Relaxed surfaces of Zr5CuSb3 (P63/mcm)

Miller indices refer to the conventional cell with roughly a = 8.6 Å, c = 5.8 Å. A slab's termination, or an adsorbate's site, needn't be the most stable one. Unless it was free, the lattice is the bulk crystal's, which may come from another functional.

A (10-10) slab with O added as an adsorbate (Cu8OSb24Zr40), relaxed in RPBE with the first 36 atoms held:
73
Lattice="5.8815 8.6865 0 -5.8815 8.6865 0 0 0 28.3157" pbc="T T F"
Sb 1.47 2.577 6.14
Sb -1.47 6.11 6.14
Sb 1.47 11.264 6.14
Sb -1.47 14.796 6.14
Zr 0 0 6.782
Zr -2.941 8.687 6.782
Zr 0 8.687 6.782
Zr 2.941 8.687 6.782
Zr -1.47 3.191 7.134
Zr 1.47 5.496 7.134
Zr -1.47 11.877 7.134
Zr 1.47 14.182 7.134
Cu -2.941 4.343 9.085
Cu 0 4.343 9.085
Cu 2.941 4.343 9.085
Zr -1.47 6.649 9.147
Zr 4.411 6.649 9.147
Zr -4.411 10.724 9.147
Zr 1.47 10.724 9.147
Cu 0 13.03 9.085
Sb -4.411 7.659 9.177
Sb 1.47 7.659 9.177
Sb -1.47 9.714 9.177
Sb 4.411 9.714 9.177
Zr -1.47 3.218 11.134
Zr 1.47 5.469 11.134
Zr -1.47 11.904 11.134
Zr 1.47 14.155 11.134
Zr 0 0 11.666
Zr -2.941 8.687 11.666
Zr 0 8.687 11.666
Zr 2.941 8.687 11.666
Sb 1.47 2.659 12.049
Sb -1.47 6.028 12.049
Sb 1.47 11.345 12.049
Sb -1.47 14.714 12.049
Sb -4.411 6.989 13.754
Sb 1.47 7.002 13.76
Sb -1.467 10.37 13.773
Sb 4.408 10.37 13.773
Zr -0.004 4.344 14.154
Zr -2.937 13.03 14.154
Zr 0.001 13.024 14.154
Zr 2.939 13.024 14.154
Zr -1.496 7.559 14.68
Zr 4.436 7.559 14.68
Zr -4.411 9.795 14.656
Zr 1.47 9.801 14.693
Sb 1.47 3.314 16.599
Zr 1.47 6.393 16.643
Sb 1.47 11.994 16.644
Zr -1.447 2.309 16.691
Sb -1.48 5.374 16.653
Cu -0.062 8.671 16.702
Cu 3.002 8.671 16.702
Zr -1.494 10.996 16.691
Sb -1.461 14.06 16.653
Zr 1.47 15.057 16.652
Cu -5.843 8.697 16.756
Cu -2.98 8.697 16.756
Zr 1.47 9.756 18.627
Zr -1.484 7.526 18.699
Zr 4.425 7.526 18.699
Zr -4.411 9.944 18.812
Zr -0.004 4.294 19.038
Zr -2.937 12.981 19.038
Zr 0.022 13.037 19.055
Zr 2.919 13.037 19.055
Sb 1.47 6.888 19.618
Sb -4.411 6.954 19.661
Sb -1.267 10.411 19.682
Sb 4.208 10.411 19.682
O 1.47 3.038 19.914
